Relaxed structures from a DFT study of Al(Me-amd) adsorbed on Al-terminated RuAl(100)

They can include metastable forms and reference structures, such as a clean host or a free molecule. Learned potentials proposed many of the starting structures, and made any amorphous part.

A slab (Al49C4H9N2Ru36), relaxed in rev-vdW-DF2 with the first 48 atoms held:
100
Lattice="10.7907 0 0 -4.1503 9.9606 0 0 0 27.5" pbc="T T F"
Al 0 0 6
Al 4.15 0.83 6
Al 8.3 1.66 6
Al 1.66 2.49 6
Al 5.81 3.32 6
Al -0.83 4.15 6
Al 3.32 4.98 6
Al 7.471 5.81 6
Al 0.83 6.64 6
Al 4.98 7.471 6
Al -1.66 8.3 6
Al 2.49 9.131 6
Ru 2.075 0.415 7.496
Ru 6.225 1.245 7.496
Ru -0.415 2.075 7.496
Ru 3.735 2.905 7.496
Ru 7.886 3.735 7.496
Ru 1.245 4.565 7.496
Ru 5.395 5.395 7.496
Ru -1.245 6.225 7.496
Ru 2.905 7.056 7.496
Ru 7.055 7.886 7.496
Ru 0.415 8.716 7.496
Ru 4.565 9.546 7.496
Al 0 0 8.993
Al 4.15 0.83 8.993
Al 8.3 1.66 8.993
Al 1.66 2.49 8.993
Al 5.81 3.32 8.993
Al -0.83 4.15 8.993
Al 3.32 4.98 8.993
Al 7.471 5.81 8.993
Al 0.83 6.64 8.993
Al 4.98 7.471 8.993
Al -1.66 8.3 8.993
Al 2.49 9.131 8.993
Ru 2.075 0.415 10.489
Ru 6.225 1.245 10.489
Ru -0.415 2.075 10.489
Ru 3.735 2.905 10.489
Ru 7.886 3.735 10.489
Ru 1.245 4.565 10.489
Ru 5.395 5.395 10.489
Ru -1.245 6.225 10.489
Ru 2.905 7.056 10.489
Ru 7.055 7.886 10.489
Ru 0.415 8.716 10.489
Ru 4.565 9.546 10.489
Al 4.147 0.841 11.956
Al 8.307 1.645 11.966
Al 1.662 2.502 11.969
Al 5.807 3.322 11.957
Al -0.814 4.15 11.966
Al 3.309 5.001 11.995
Al 7.468 5.813 11.957
Al 0.857 6.636 11.986
Al 4.957 7.473 11.995
Al -1.671 8.299 11.956
Al 2.505 9.108 11.986
Al 6.63 9.955 11.969
Ru 2.074 0.415 13.506
Ru 6.224 1.256 13.498
Ru -0.416 2.076 13.524
Ru 3.74 2.909 13.546
Ru 7.901 3.725 13.511
Ru 5.397 5.394 13.485
Ru -1.256 6.223 13.498
Ru 7.054 7.88 13.547
Ru 0.411 8.718 13.474
Ru 1.263 4.576 13.555
Ru 4.562 9.525 13.555
Ru 2.904 7.056 13.696
Al 0.007 0.004 14.777
Al 4.151 0.813 14.774
Al 8.297 1.647 14.786
Al 1.659 2.482 14.776
Al 5.826 3.343 14.77
Al -0.819 4.158 14.786
Al 7.455 5.787 14.77
Al 0.73 6.649 14.848
Al -1.644 8.307 14.774
Al 2.443 9.22 14.848
Al 3.382 4.944 14.895
Al 5.037 7.427 14.895
Al 2.733 7.17 16.562
N 3.529 5.285 17.006
N 4.777 7.159 17.006
H 1.99 3.94 17.416
C 4.684 5.868 17.443
H 5.427 9.097 17.418
H 3.616 3.227 17.577
H 6.711 7.87 17.579
C 3.015 4.134 17.759
C 5.642 8.076 17.761
H 5.551 4.217 18.498
C 5.516 5.313 18.545
H 6.541 5.702 18.499
H 2.985 4.345 18.84
H 5.436 8.022 18.842
H 5.095 5.593 19.533

A slab (Al49C4H9N2Ru36), relaxed in rev-vdW-DF2 with the first 48 atoms held:
100
Lattice="10.7907 0 0 -4.1503 9.9606 0 0 0 27.5" pbc="T T F"
Al 0 0 6
Al 4.15 0.83 6
Al 8.3 1.66 6
Al 1.66 2.49 6
Al 5.81 3.32 6
Al -0.83 4.15 6
Al 3.32 4.98 6
Al 7.471 5.81 6
Al 0.83 6.64 6
Al 4.98 7.471 6
Al -1.66 8.3 6
Al 2.49 9.131 6
Ru 2.075 0.415 7.496
Ru 6.225 1.245 7.496
Ru -0.415 2.075 7.496
Ru 3.735 2.905 7.496
Ru 7.886 3.735 7.496
Ru 1.245 4.565 7.496
Ru 5.395 5.395 7.496
Ru -1.245 6.225 7.496
Ru 2.905 7.056 7.496
Ru 7.055 7.886 7.496
Ru 0.415 8.716 7.496
Ru 4.565 9.546 7.496
Al 0 0 8.993
Al 4.15 0.83 8.993
Al 8.3 1.66 8.993
Al 1.66 2.49 8.993
Al 5.81 3.32 8.993
Al -0.83 4.15 8.993
Al 3.32 4.98 8.993
Al 7.471 5.81 8.993
Al 0.83 6.64 8.993
Al 4.98 7.471 8.993
Al -1.66 8.3 8.993
Al 2.49 9.131 8.993
Ru 2.075 0.415 10.489
Ru 6.225 1.245 10.489
Ru -0.415 2.075 10.489
Ru 3.735 2.905 10.489
Ru 7.886 3.735 10.489
Ru 1.245 4.565 10.489
Ru 5.395 5.395 10.489
Ru -1.245 6.225 10.489
Ru 2.905 7.056 10.489
Ru 7.055 7.886 10.489
Ru 0.415 8.716 10.489
Ru 4.565 9.546 10.489
Al 0.014 0.003 11.985
Al 4.125 0.814 11.993
Al 8.298 1.658 11.988
Al 1.662 2.476 11.975
Al 5.812 3.305 11.959
Al -0.832 4.15 11.968
Al 3.311 4.994 11.965
Al 7.479 5.824 11.972
Al 0.83 6.656 11.98
Al 4.989 7.452 11.969
Al -1.64 8.314 11.996
Al 2.474 9.134 11.983
Ru 6.225 1.235 13.515
Ru -0.419 2.061 13.509
Ru 3.721 2.91 13.515
Ru 7.887 3.732 13.52
Ru 1.247 4.573 13.512
Ru 5.398 5.373 13.478
Ru -1.236 6.229 13.53
Ru 2.904 7.094 13.533
Ru 7.057 7.919 13.539
Ru 4.572 9.509 13.45
Ru 2.029 0.405 13.606
Ru 0.458 8.729 13.6
Al 4.151 0.851 14.803
Al 1.631 2.503 14.801
Al 5.813 3.307 14.775
Al -0.83 4.128 14.779
Al 3.331 5.005 14.778
Al 7.457 5.815 14.773
Al 0.851 6.64 14.817
Al 5.005 7.38 14.84
Al -1.655 8.294 14.823
Al 8.299 1.653 14.887
Al 10.628 0.037 15.014
Al 2.622 9.226 15.012
C 8.441 0.944 16.797
N 9.822 0.243 16.89
N 3.289 9.723 16.887
Al 4.782 8.473 17.113
H 0.352 1.753 17.649
H 5.642 0.645 17.655
H 7.239 2.439 17.78
H 8.969 2.788 17.782
H 0.865 0.067 17.894
C -0.011 0.735 17.893
C 8.232 1.976 17.887
H 1.664 8.85 17.888
C 2.217 9.804 17.892
H 6.739 0.009 18.917
H 10.372 0.752 18.917
H 8.31 1.586 18.919

A slab (Al49C4H9N2Ru36), relaxed in rev-vdW-DF2 with the first 48 atoms held:
100
Lattice="10.7907 0 0 -4.1503 9.9606 0 0 0 27.5" pbc="T T F"
Al 0 0 6
Al 4.15 0.83 6
Al 8.3 1.66 6
Al 1.66 2.49 6
Al 5.81 3.32 6
Al -0.83 4.15 6
Al 3.32 4.98 6
Al 7.471 5.81 6
Al 0.83 6.64 6
Al 4.98 7.471 6
Al -1.66 8.3 6
Al 2.49 9.131 6
Ru 2.075 0.415 7.496
Ru 6.225 1.245 7.496
Ru -0.415 2.075 7.496
Ru 3.735 2.905 7.496
Ru 7.886 3.735 7.496
Ru 1.245 4.565 7.496
Ru 5.395 5.395 7.496
Ru -1.245 6.225 7.496
Ru 2.905 7.056 7.496
Ru 7.055 7.886 7.496
Ru 0.415 8.716 7.496
Ru 4.565 9.546 7.496
Al 0 0 8.993
Al 4.15 0.83 8.993
Al 8.3 1.66 8.993
Al 1.66 2.49 8.993
Al 5.81 3.32 8.993
Al -0.83 4.15 8.993
Al 3.32 4.98 8.993
Al 7.471 5.81 8.993
Al 0.83 6.64 8.993
Al 4.98 7.471 8.993
Al -1.66 8.3 8.993
Al 2.49 9.131 8.993
Ru 2.075 0.415 10.489
Ru 6.225 1.245 10.489
Ru -0.415 2.075 10.489
Ru 3.735 2.905 10.489
Ru 7.886 3.735 10.489
Ru 1.245 4.565 10.489
Ru 5.395 5.395 10.489
Ru -1.245 6.225 10.489
Ru 2.905 7.056 10.489
Ru 7.055 7.886 10.489
Ru 0.415 8.716 10.489
Ru 4.565 9.546 10.489
Al -0.004 0.067 11.958
Al 4.127 0.829 11.994
Al 8.297 1.7 11.98
Al 1.656 2.471 11.996
Al 5.811 3.334 11.988
Al -0.832 4.126 11.987
Al 3.325 4.986 11.987
Al 7.476 5.743 11.971
Al 0.849 6.638 11.981
Al 4.926 7.449 11.967
Al -1.589 8.317 11.956
Al 2.473 9.123 11.966
Ru 7.077 7.891 13.273
Ru 6.214 1.257 13.52
Ru 3.719 2.89 13.533
Ru 1.251 4.545 13.548
Ru -1.256 6.223 13.505
Ru 0.421 8.727 13.535
Ru 4.561 9.553 13.454
Ru 2.029 0.349 13.597
Ru -0.417 2.047 13.574
Ru 7.875 3.774 13.61
Ru 5.418 5.444 13.575
Ru 2.927 7.063 13.586
Al 8.289 1.644 14.79
Al 5.785 3.343 14.81
Al -0.831 4.164 14.809
Al 3.345 4.973 14.81
Al 0.821 6.635 14.774
Al -1.649 8.21 14.846
Al 2.512 9.153 14.784
Al 4.169 0.83 14.898
Al 1.649 2.465 14.884
Al 7.461 5.996 14.948
Al 5.068 7.553 14.887
Al 6.565 9.798 14.883
N 6.176 8.371 16.366
Al 2.168 0.303 16.631
C 7.322 7.432 16.659
N -2.179 8.238 16.762
H 4.807 9.713 17.244
H -0.946 6.615 17.419
H -0.241 8.241 17.597
C 5.543 8.959 17.57
C -1.176 7.666 17.682
H 6.063 6.097 17.779
C 7.038 6.595 17.905
H 7.786 5.801 18.039
H 5.008 8.211 18.178
H 6.284 9.47 18.211
H -1.503 7.701 18.733
H 6.998 7.182 18.841
